Relaxed structures from a DFT study of the aqueous oxidation of the Si-Si bond of SiF3-Si(SiH3)3 (a cluster model of silicon) by HO2⁻; 3 further explicit waters, multistep oxidation

They can include metastable forms and fragments. Learned potentials proposed many of the starting structures.

The reactants' complex (3 F, 16 H, 5 O and 5 Si atoms, charge -1, singlet), relaxed in B3LYP-D4 in a continuum of water:
29
pbc="F F F"
F 1.683 -2.819 0.913
Si 0.551 -1.691 0.593
F 0.228 -1.191 2.084
F -0.648 -2.651 0.103
Si 1.551 -0.243 -0.925
Si 3.85 -0.712 -0.865
Si 1.085 1.986 -0.365
Si 0.682 -0.783 -3.037
O -2.317 0.254 1.157
O -1.279 0.02 0.161
O -3.292 -2.164 1.61
O -1.217 1.515 3.225
O -3.354 2.543 0.337
H 4.103 -2.114 -1.286
H 4.383 -0.517 0.508
H 4.565 0.205 -1.79
H 2.262 2.817 -0.74
H -0.095 2.491 -1.108
H 0.866 2.127 1.094
H 1.299 0.098 -4.062
H 0.978 -2.2 -3.371
H -0.79 -0.58 -3.043
H -1.789 -0.195 -0.638
H -2.638 -2.748 1.199
H -2.927 -1.241 1.449
H -0.366 1.866 2.926
H -1.582 1.027 2.428
H -2.83 3.226 0.78
H -2.962 1.675 0.661

The products' complex (3 F, 16 H, 5 O and 5 Si atoms, charge -1, singlet), relaxed in B3LYP-D4 in a continuum of water:
29
pbc="F F F"
F 0.93 0.269 3.58
Si 0.037 0.473 2.218
F -0.712 -1.04 2.533
F 0.774 2 2.014
Si 0.412 -1.34 -0.235
Si 2.033 -1.2 -1.927
Si 0.614 -3.402 0.883
Si -1.735 -1.224 -1.192
O 0.671 -0.057 0.786
O 2.172 2.657 -0.312
O -1.452 1.241 2.25
O -0.077 2.486 -1.948
O -2.099 2.569 -0.089
H 3.407 -1.229 -1.356
H 1.886 -2.358 -2.85
H 1.885 0.05 -2.72
H 1.598 -3.296 1.993
H 1.102 -4.444 -0.064
H -0.681 -3.875 1.438
H -2.775 -1.074 -0.139
H -2.004 -2.482 -1.942
H -1.863 -0.085 -2.14
H 1.77 2.39 0.537
H -1.87 2.14 0.769
H -2.193 0.637 2.409
H -0.143 1.631 -2.399
H 1.422 2.586 -0.945
H -2.293 3.491 0.136
H -0.814 2.485 -1.288

An intermediate (3 F, 16 H, 5 O and 5 Si atoms, charge -1, singlet), relaxed in B3LYP-D4 in a continuum of water:
29
pbc="F F F"
F -2.148 1.207 -2.104
Si -0.524 0.988 -1.939
F -0.251 2.588 -2.469
F 0.078 0.384 -3.343
Si 0.823 1.422 -0.042
Si -0.372 2.696 1.518
Si 2.648 2.726 -0.724
Si 1.631 -0.497 1.028
O -1.524 -1.565 -2.007
O -0.74 -0.608 -1.213
O -1.497 -3.399 1.562
O -2.418 -0.901 0.94
O -0.428 -3.788 -0.929
H -1.508 1.915 2.081
H -0.926 3.924 0.886
H 0.496 3.114 2.654
H 2.224 4.111 -1.062
H 3.303 2.14 -1.925
H 3.674 2.814 0.352
H 0.563 -1.208 1.777
H 2.221 -1.446 0.046
H 2.701 -0.143 2.003
H -1.799 -0.695 0.199
H -0.797 -3.308 2.226
H -0.755 -3.698 0.003
H -1.837 -2.478 1.426
H -2.247 -0.218 1.606
H 0.531 -3.661 -0.87
H -1.123 -2.415 -1.678

The reactants' complex (3 F, 16 H, 5 O and 5 Si atoms, charge -1, singlet), relaxed in B3LYP-D4 in a continuum of water:
29
pbc="F F F"
F 1.699 -2.836 0.895
Si 0.553 -1.715 0.605
F 0.232 -1.25 2.107
F -0.639 -2.679 0.104
Si 1.518 -0.22 -0.891
Si 3.82 -0.676 -0.904
Si 1.051 1.984 -0.241
Si 0.594 -0.692 -2.997
O -2.318 0.249 1.206
O -1.286 -0.013 0.21
O -3.278 -2.181 1.64
O -1.233 1.411 3.336
O -3.158 2.58 0.247
H 4.071 -2.065 -1.368
H 4.389 -0.512 0.458
H 4.504 0.269 -1.825
H 2.218 2.837 -0.596
H -0.142 2.514 -0.944
H 0.851 2.064 1.226
H 1.165 0.238 -4.005
H 0.9 -2.09 -3.395
H -0.88 -0.512 -2.948
H -1.802 -0.209 -0.59
H -2.627 -2.75 1.204
H -2.925 -1.251 1.491
H -0.46 1.906 3.029
H -1.589 0.965 2.51
H -2.369 2.932 -0.192
H -2.859 1.701 0.629
